Relaxed structures from a DFT study of the reaction C3H9OSi* + H* → C3H10OSi at a full inhibitor layer of (dimethylamino)trimethylsilane (bound by SiMe3(NMe2) + H* → SiC3H9* + C2H7N; 3.9 per nm²) on amorphous Ta2O5 with 4.7 OH per nm²

They can include metastable forms and reference structures, such as a clean host or a free molecule. Learned potentials proposed many of the starting structures, and made any amorphous part.

A slab (C12H42O65Si4Ta24), relaxed in r2SCAN+rVV10 with the first 49 atoms held:
147
Lattice="11.1278 0 0 -0.443 11.4116 0 0 0 32.5" pbc="T T F"
H 3.724 9.519 6
H 2.882 7.387 6.176
O 2.842 9.295 6.318
O 2.924 6.495 6.567
H 0.595 9.244 6.573
H 1.854 0.684 7.546
O 0.745 9.534 7.479
H 6.773 5.905 7.679
O 9.882 7.999 7.74
O 7.698 6.181 7.752
O 4.599 10.291 7.785
O 2.536 0.328 8.125
O 4.84 5.154 8.054
Ta 2.679 9.712 8.248
Ta 3.183 6.081 8.387
O 7.596 0.341 8.471
O 9.711 10.951 8.577
H 5.228 4.593 8.747
O 1.61 5.16 8.701
O 10.525 2.332 8.774
O 10.202 5.142 8.752
Ta 9.133 6.652 8.841
O 3.209 7.957 8.753
Ta 5.841 0.005 9.033
O 1.934 2.64 8.963
Ta 10.502 9.309 9.037
O 4.866 1.625 9.154
Ta 9.224 1.087 9.33
Ta 0.371 3.85 9.551
O 7.918 2.576 9.663
O 1.227 9.525 9.707
Ta 3.028 1.444 9.814
O 8.508 8.423 9.819
O 3.427 10.754 9.916
O -0.254 7.551 10.129
O 3.652 5.793 10.381
O 8.093 5.995 10.474
O 5.946 4.169 10.618
O 5.814 10.594 10.649
Ta 7.89 4.029 10.814
O 9.86 3.814 10.904
O 9.649 0.663 11.041
O 5.704 8.032 10.97
O 10.435 9.963 11.014
O 1.763 1.004 11.234
O 3.557 2.826 11.165
O 1.224 3.877 11.188
Ta 7.494 7.897 11.373
O 2.809 8.551 11.393
Ta 4.326 4.607 11.549
Ta 0.841 8.455 11.554
Ta 4.383 9.526 11.617
Ta 0.275 0.016 12.186
O 7.618 9.496 12.387
O 1.096 6.868 12.533
O 3.784 11.265 12.461
O -0.073 2.025 12.567
O 7.997 3.507 12.58
Ta 1.938 2.748 12.725
O 1.031 9.99 12.696
O 2.886 4.674 12.916
O 5.367 5.488 12.902
O 9.92 5.47 12.944
Ta 10.036 3.592 12.996
O 9.94 8.297 12.958
O 7.625 6.9 13.052
O 4.809 9.064 13.353
O 1.685 0.912 13.715
O 3.576 2.384 13.689
O 0.754 3.94 13.799
O 9.933 11.052 13.757
Ta 3.557 0.45 14.05
Ta 8.628 9.759 13.963
Ta 1.832 5.872 14.101
Ta 9.675 6.865 14.214
O 3.035 7.244 14.331
Ta 6.455 5.954 14.352
O 9.378 3.242 14.759
O 0.17 6.543 15.036
O 2.922 10.181 14.978
O 7.506 10.916 14.951
O 5.093 0.814 15.249
O 8.303 5.704 15.163
O 8.83 8.393 15.223
Ta 4.064 8.652 15.245
O 6.269 4.25 15.265
O 5.577 7.203 15.303
O 2.378 4.992 15.699
Ta 7.935 3.674 15.935
H 1.925 1.785 16.026
Ta 6.566 0.099 16.128
O 5.397 9.763 16.081
O 7.453 1.927 16.259
H 3.63 2.244 16.355
H 10.935 3.547 16.54
C 2.604 2.283 16.725
O 3.274 8.158 16.895
Si 2.11 4.052 17.019
C 0.285 4.077 17.368
H -0.126 5.087 17.397
H 1.672 10.754 17.419
H 7.382 7.381 17.492
H 9.14 7.35 17.594
H 0.332 7.969 17.581
H 2.564 1.738 17.671
O 8.226 4.341 17.658
O 6.618 0.051 18.014
H 3.283 11.002 18.09
H 4.207 4.291 18.216
C 8.224 7.177 18.159
C 2.332 10.485 18.245
H 0.023 3.562 18.295
H 3.289 5.784 18.325
Si 2.58 8.642 18.313
C 3.206 4.699 18.376
C 0.937 7.785 18.473
H 1.064 6.706 18.569
Si 8.156 5.477 18.894
H 8.432 2.406 18.987
H 8.192 7.913 18.967
H 9.331 0.907 19.221
H 5.695 5.455 19.173
H 1.889 10.861 19.172
H 0.378 8.138 19.344
H 5.228 2.319 19.448
H 2.886 4.41 19.379
H 4.769 8.421 19.4
Si 6.924 0.518 19.571
C 8.499 1.507 19.599
H 10.526 5.505 19.679
C 3.742 8.208 19.708
C 6.556 5.24 19.806
H 3.693 7.157 19.996
C 5.446 1.501 20.138
C 9.563 5.2 20.084
H 4.56 0.863 20.183
H 6.449 4.228 20.198
H 7.501 9.779 20.235
H 9.635 4.154 20.388
H 8.745 1.805 20.622
H 3.525 8.808 20.596
C 6.717 10.423 20.639
H 6.516 5.932 20.653
H 5.808 9.83 20.733
H 9.376 5.795 20.983
H 5.597 1.931 21.131
H 7.025 10.727 21.643
